Relaxed crystal structures

FeVO4·H2O (C2/c), relaxed in r2SCAN+U:
{"group": "C2/c", "cell": {"a": 6.882, "b": 8.243, "c": 7.837, "beta": 118.09}, "sites": [["Fe", "4b", 0, 0.5, 0], ["V", "4e", 0, 0.1787, 0.25], ["O", "8f", 0.2022, 0.0633, 0.4215], ["O", "8f", 0.1205, 0.2968, 0.1449], ["O", "4e", 0, 0.6321, 0.25], ["H", "8f", 0.132, 0.7047, 0.3003]]}

MnFeVO5 (C2/c), relaxed in r2SCAN:
{"group": "C2/c", "cell": {"a": 7.896, "b": 7.919, "c": 7.539, "beta": 123.45}, "sites": [["Mn", "4a", 0, 0, 0], ["Fe", "4c", 0.25, 0.25, 0], ["V", "4e", 0, 0.372, 0.25], ["O", "4e", 0, 0.8466, 0.25], ["O", "8f", 0.0796, 0.2435, 0.1266], ["O", "8f", 0.8006, 0.5012, 0.0818]]}

MnVO4·H2O (C2/c), relaxed in r2SCAN:
{"group": "C2/c", "cell": {"a": 7.045, "b": 8.03, "c": 8.205, "beta": 120.38}, "sites": [["Mn", "4b", 0, 0.5, 0], ["V", "4e", 0, 0.1799, 0.25], ["O", "8f", 0.2078, 0.0598, 0.4148], ["O", "8f", 0.1072, 0.3013, 0.144], ["O", "4e", 0, 0.6441, 0.25], ["H", "8f", 0.1296, 0.7175, 0.2998]]}

TiVO(PO4) (C2/c), relaxed in r2SCAN:
{"group": "C2/c", "cell": {"a": 7.642, "b": 7.649, "c": 7.389, "beta": 122.07}, "sites": [["V", "4a", 0, 0, 0], ["Ti", "4c", 0.25, 0.25, 0], ["P", "4e", 0, 0.373, 0.25], ["O", "4e", 0, 0.8548, 0.25], ["O", "8f", 0.0643, 0.2542, 0.128], ["O", "8f", 0.8155, 0.4912, 0.1036]]}
